Relaxed point defects in As2O3 (P21)

Each is one defect in a periodic cell, named by the atoms that it adds and removes. Nearby atoms may have rearranged, and its site needn't be the most stable one. Unless it was free, the lattice is the bulk crystal's, which may come from another functional.

Ge in place of one As atom (As31GeO48, charge -1), loosely relaxed in r2SCAN+rVV10:
80
Lattice="-6.04 0 -8.8355 8.0481 -9.0716 0.1775 -8.0481 -9.0716 -0.1775" pbc="T T T"
O -9.568 -9.523 -8.598
O -9.571 -4.991 -8.552
As -9.093 -11.246 -8.446
O -1.512 -9.522 -8.369
As -9.118 -6.727 -8.418
O -1.515 -4.988 -8.36
O -5.963 -16.249 -8.214
O -6.011 -11.735 -8.219
As -1.033 -11.252 -8.244
O -5.99 -7.202 -8.228
As -1.032 -6.715 -8.238
O -5.983 -2.66 -8.213
O -12.064 -9.067 -7.948
O -4.024 -9.028 -7.75
O -4.025 -4.5 -7.753
As -5.818 -13.45 -7.717
O -4.029 -13.527 -7.744
As -5.817 -8.915 -7.727
As -5.819 -4.378 -7.732
As 2.253 -8.882 -7.501
Ge -3.233 -16.04 -5.678
O -5.05 -16.615 -5.574
O -5.054 -12.057 -5.456
As -3.346 -11.514 -5.498
O -5.065 -7.539 -5.454
As -3.37 -6.973 -5.518
O -5.06 -3.016 -5.463
As -3.36 -2.447 -5.505
O -10.516 -8.55 -5.132
As -8.062 -9.619 -5.005
O -2.522 -12.957 -4.891
As 0.046 -9.601 -4.869
O -2.531 -8.438 -4.935
As 0.064 -5.099 -4.875
O -2.534 -3.934 -4.937
As -0.007 -14.159 -4.838
O -7.578 -12.433 -4.836
O -7.598 -7.892 -4.81
O 0.465 -12.433 -4.659
O 0.491 -7.893 -4.658
O -6.533 -10.161 -4.187
O -6.533 -5.63 -4.19
O 1.562 -5.616 -4.051
As -6.091 -11.882 -3.974
O 1.532 -10.171 -4.017
As -6.104 -7.354 -3.968
O -3.483 -15.268 -3.93
O -3.531 -10.685 -3.888
As 2.081 -7.354 -3.907
O -3.514 -6.183 -3.893
O -3.509 -1.683 -3.881
As 1.955 -11.898 -3.803
O -9.034 -9.826 -3.492
O -0.987 -9.794 -3.377
O -0.973 -5.283 -3.384
O -0.988 -14.319 -3.334
As -2.738 -13.839 -3.288
As -2.68 -9.229 -3.305
As -2.667 -4.716 -3.308
As 5.35 -9.219 -3.169
O -2.015 -15.836 -1.062
As -0.224 -15.722 -1.094
O -2.023 -11.299 -1.094
As -0.233 -11.189 -1.102
O -2.03 -6.751 -1.08
As -0.243 -6.648 -1.112
O -2.02 -2.244 -1.066
As -0.23 -2.077 -1.089
O -0.052 -14.003 -0.598
O -0.06 -9.473 -0.605
As -5.028 -8.986 -0.611
O -0.058 -4.929 -0.611
O -0.102 -0.372 -0.564
O -4.536 -11.8 -0.471
O -4.539 -7.261 -0.504
As 3.033 -13.515 -0.394
As 3.045 -8.98 -0.403
As 3.039 -4.461 -0.405
O 3.522 -11.789 -0.28
O 3.521 -7.252 -0.265

Ge in place of one As atom (As31GeO48, charge +1), loosely relaxed in r2SCAN+rVV10:
80
Lattice="-6.04 0 -8.8355 8.0481 -9.0716 0.1775 -8.0481 -9.0716 -0.1775" pbc="T T T"
O -9.525 -13.866 -8.656
O -9.519 -4.751 -8.579
O -1.486 -9.344 -8.426
O -6.101 -16.163 -8.299
As -9.068 -11.131 -8.309
As -1.032 -11.076 -8.26
O -9.553 -9.355 -8.284
As -1.061 -6.538 -8.333
As -8.984 -6.43 -8.308
O -6.098 -11.656 -8.177
O -5.966 -7.096 -8.168
O -5.971 -2.573 -8.137
As -5.835 -13.381 -7.77
O -4.036 -13.37 -7.829
O -3.982 -8.907 -7.741
As -5.776 -8.816 -7.689
O -3.956 -4.39 -7.733
As 2.037 -8.752 -7.574
O -12.097 -8.627 -7.64
As -5.739 -4.294 -7.644
Ge -3.654 -16.94 -5.823
O -2.623 -15.514 -5.77
As -3.44 -11.534 -5.616
O -2.404 -12.967 -5.361
O -5.062 -12.282 -5.44
O -4.993 -7.426 -5.447
As -3.213 -7.191 -5.431
As -3.233 -2.772 -5.42
O -5.025 -2.696 -5.417
O -10.906 -9.174 -5.156
O 2.73 -7.473 -5.247
As -7.811 -5.062 -5.136
As -7.944 -9.598 -5.045
O -7.611 -12.401 -4.871
O -2.699 -8.833 -4.936
O -7.484 -7.88 -4.856
O -3.028 -4.472 -4.926
As -0.089 -5.036 -4.774
As -0.064 -9.639 -4.713
O 0.534 -12.411 -4.544
O 0.268 -7.879 -4.459
As -2.76 -14.357 -4.322
O -6.411 -10.175 -4.292
O -6.467 -5.621 -4.068
As -6.097 -11.927 -3.988
As -6.013 -7.357 -3.955
O -3.475 -11.056 -3.853
O 1.466 -10.097 -3.859
O 1.403 -5.605 -3.923
O -1.084 -14.483 -3.743
As 2.014 -11.802 -3.729
As 1.795 -7.326 -3.695
O -3.192 -6.664 -3.69
O -3.018 -2.268 -3.672
O -8.902 -9.71 -3.495
O -1.074 -9.873 -3.235
As -2.834 -9.502 -3.248
As -2.832 -4.986 -3.188
O -1.04 -5.027 -3.24
As -2.632 -0.592 -3.216
O -2.083 -15.729 -1.19
As -0.305 -15.584 -1.216
As -0.279 -11.069 -1.059
O -2.086 -11.076 -0.997
O -2.003 -6.637 -1.005
As -0.213 -6.534 -1.034
As -0.125 -2.076 -1.027
O -1.919 -2.014 -1.043
O -0.084 -13.898 -0.677
O -7.843 -9.407 -0.736
O -0.031 -9.359 -0.564
O -0.054 -4.82 -0.511
As 3.062 -13.345 -0.449
O 3.564 -11.612 -0.362
As -4.893 -8.766 -0.387
As 3.031 -8.826 -0.418
As 3.048 -4.218 -0.418
O -4.556 -11.561 -0.331
O -4.463 -7.065 -0.268
O 3.474 -7.082 -0.317

Ge in place of one As atom (As31GeO48, atomic moments summing to 0.7 μB), loosely relaxed in r2SCAN+rVV10:
80
Lattice="-6.04 0 -8.8355 8.0481 -9.0716 0.1775 -8.0481 -9.0716 -0.1775" pbc="T T T"
O -9.548 -4.936 -8.57
O -9.575 -9.478 -8.477
As -9.097 -11.217 -8.395
O -1.512 -9.47 -8.386
As -9.075 -6.657 -8.424
O -1.517 -4.941 -8.402
As -1.024 -11.195 -8.252
As -1.055 -6.674 -8.275
O -6.06 -16.242 -8.237
O -6.012 -11.728 -8.216
O -5.991 -7.188 -8.204
O -5.985 -2.652 -8.199
O -4.016 -13.538 -7.774
O -4.019 -9.01 -7.753
O -12.062 -8.842 -7.812
As -5.813 -13.445 -7.734
As -5.811 -8.906 -7.716
O -4.018 -4.479 -7.73
As -5.81 -4.367 -7.701
As 2.209 -8.865 -7.546
Ge -3.428 -16.317 -5.669
As -3.358 -11.532 -5.555
O -5.047 -12.119 -5.47
As -3.338 -7.014 -5.5
As -3.346 -2.499 -5.5
O 2.849 -7.608 -5.394
O -5.047 -7.536 -5.444
O -5.063 -3.001 -5.438
O -10.585 -8.692 -5.243
As -7.969 -9.637 -5.052
O -2.492 -12.991 -5.01
As 0.054 -14.156 -4.867
O -2.548 -8.51 -4.92
As 0.032 -5.081 -4.863
O -2.563 -4.005 -4.942
O -7.57 -12.429 -4.827
As 0.017 -9.62 -4.826
O -7.558 -7.904 -4.817
O 0.479 -12.43 -4.63
O 0.409 -7.893 -4.545
O -6.473 -10.175 -4.197
O -6.511 -5.628 -4.168
O -3.434 -15.312 -4.127
As -6.063 -11.907 -3.976
O 1.521 -10.16 -3.984
As -6.075 -7.354 -3.954
O 1.539 -5.624 -4.035
O -3.514 -10.777 -3.908
O -3.47 -6.251 -3.858
As 1.964 -11.886 -3.769
As 1.978 -7.349 -3.835
O -3.447 -1.76 -3.846
O -8.992 -9.828 -3.564
O -0.995 -14.34 -3.397
As -2.722 -13.86 -3.429
O -0.966 -5.259 -3.353
O -1.013 -9.85 -3.346
As -2.715 -9.303 -3.294
As -2.68 -4.751 -3.292
As 5.393 -9.295 -3.192
O -2.052 -15.804 -1.116
As -0.262 -15.691 -1.129
O -2.055 -11.251 -1.059
As -0.259 -11.168 -1.094
O -2.005 -6.742 -1.066
As -0.21 -6.632 -1.084
O -1.985 -2.142 -1.065
As -0.189 -2.1 -1.082
O -7.982 -9.459 -0.78
O -0.073 -13.982 -0.619
O -0.061 -9.454 -0.595
O -0.052 -4.917 -0.581
As -5.018 -8.933 -0.502
O -4.512 -7.214 -0.461
As 3.051 -13.468 -0.424
O -4.556 -11.734 -0.417
As 3.033 -8.948 -0.414
As 3.023 -4.392 -0.398
O 3.539 -11.745 -0.298
O 3.491 -7.213 -0.292
